Relaxed surfaces of MgInNiIr (F-43m)

Miller indices refer to the conventional cell with roughly a = 6.2 Å. A slab's termination, or an adsorbate's site, needn't be the most stable one. Unless it was free, the lattice is the bulk crystal's, which may come from another functional.

A (110) slab (7 In, 7 Ir, 7 Mg and 7 Ni atoms), relaxed in PBEsol:
28
Lattice="4.3982 0 0 0 6.22 0 0 0 27.5347" pbc="T T F"
In 0 3.082 6.916
Mg 0 6.152 7.002
Ni 2.199 1.729 7.443
Ir 2.199 4.518 7.355
Ir 0 1.567 9.252
Ni 0 4.659 9.312
In 2.199 6.214 9.382
Mg 2.199 3.126 9.496
Mg 0 0.021 11.518
In 0 3.104 11.53
Ni 2.199 1.542 11.609
Ir 2.199 4.688 11.611
In 2.199 0.023 13.767
Ir 0 1.57 13.767
Mg 2.199 3.118 13.767
Ni 0 4.677 13.767
Ni 2.199 1.542 15.926
Ir 2.199 4.688 15.923
Mg 0 0.021 16.017
In 0 3.104 16.005
Mg 2.199 3.126 18.039
Ni 0 4.659 18.222
In 2.199 6.214 18.153
Ir 0 1.567 18.283
Ni 2.199 1.729 20.092
Ir 2.199 4.518 20.179
Mg 0 6.152 20.533
In 0 3.082 20.619

A (111) slab (8 In, 8 Ir, 8 Mg and 8 Ni atoms), relaxed in PBEsol with the first 14 atoms held:
32
Lattice="4.3982 0 0 0 7.618 0 0 0 28.7046" pbc="T T F"
Mg 0 2.539 11.659
Mg 2.199 6.348 11.659
Ir 2.199 1.27 12.557
Ir 0 5.079 12.557
In 0 0 13.455
In 2.199 3.809 13.455
Ni 0 2.539 14.352
Ni 2.199 6.348 14.352
Mg 2.199 1.27 15.25
Mg 0 5.079 15.25
Ir 0 0 16.148
Ir 2.199 3.809 16.148
In 0 2.539 17.046
In 2.199 6.348 17.046
Ni 0 5.142 7.633
Mg 2.199 3.583 7.866
Mg 0 0.108 7.977
Ir 2.199 6.152 8.721
Ir 0 2.595 9.054
In 2.199 1.153 9.736
In 0 5.138 9.998
Ni 0 0.079 10.797
Ni 2.199 3.735 10.754
Ni 2.199 1.238 17.89
Ni 0 5.117 17.91
Mg 2.199 3.795 18.682
Mg 0 0.044 18.95
Ir 2.199 6.291 19.721
Ir 0 2.652 19.779
In 2.199 1.229 20.641
In 0 5.19 20.807
Ni 2.199 3.804 20.997

A (331) slab (8 In, 8 Ir, 8 Mg and 8 Ni atoms), relaxed in PBEsol with the first 12 atoms held:
32
Lattice="4.3982 0 0 2.1991 9.5857 0 0 0 25.3991" pbc="T T F"
In 4.398 4.036 10.737
Ni 2.199 2.523 11.094
Mg 4.398 1.009 11.451
Ir 4.398 9.081 11.808
In 2.199 7.568 12.164
Ni 4.398 6.054 12.521
Mg 2.199 4.541 12.878
Ir 4.398 3.027 13.235
In 2.199 1.514 13.591
Ni 0 0 13.948
Mg 4.398 8.072 14.305
Ir 2.199 6.559 14.662
Mg 2.199 9.479 7.228
In 2.199 6.424 7.661
Ir 4.398 7.899 7.785
Mg 2.199 3.469 8.396
Ni 4.398 5.19 8.446
Ir 4.398 2.014 9.022
In 2.199 0.523 9.246
Ni 2.198 8.557 9.677
Mg 4.398 7.066 10.147
Ir 2.199 5.532 10.309
In 4.398 5.039 14.979
Ni 2.199 3.553 15.379
Mg 4.398 1.983 15.572
Ir 2.199 0.436 16.172
Ni 4.398 7.058 16.558
In 2.199 8.511 16.631
Ir 4.397 3.881 17.328
Mg 2.198 5.507 17.3
Ni 4.398 1.237 17.79
In 2.198 2.51 18.017

A (221) slab (10 In, 10 Ir, 10 Mg and 10 Ni atoms), relaxed in PBEsol with the first 16 atoms held:
40
Lattice="4.3982 0 0 0 13.1947 0 0 0 25.2251" pbc="T T F"
Ni 2.199 2.932 10.798
Ir 0 9.53 10.798
Mg 0 1.466 11.317
In 2.199 8.063 11.317
Ir 2.199 0 11.835
Ni 0 6.597 11.835
Mg 2.199 5.131 12.353
In 0 11.729 12.353
Ir 0 3.665 12.872
Ni 2.199 10.263 12.872
In 2.199 2.199 13.39
Mg 0 8.796 13.39
Ni 0 0.733 13.908
Ir 2.199 7.33 13.908
In 0 5.864 14.427
Mg 2.199 12.462 14.427
Mg 0 13.029 7.244
In 0 10.066 8.032
Ir 2.199 11.539 7.967
Mg 2.199 3.665 8.223
Ir 0 2.133 8.843
Ni 2.199 8.931 8.918
Mg 0 7.256 9.055
In 2.199 0.701 9.174
Ir 2.199 5.886 9.824
Ni 0 12.404 9.781
In 0 4.423 10.203
Mg 2.199 10.997 10.411
Ni 2.199 4.429 14.954
Ir 0 10.95 15.045
Mg 0 2.889 15.305
In 2.199 9.484 15.651
Ni 0 8.052 15.757
Ir 2.199 1.431 16.07
Mg 2.199 6.573 16.657
Ni 2.199 11.838 16.662
In 0 13.145 16.684
Ir 0 4.953 16.872
Ni 0 2.367 17.591
In 2.199 3.665 17.691
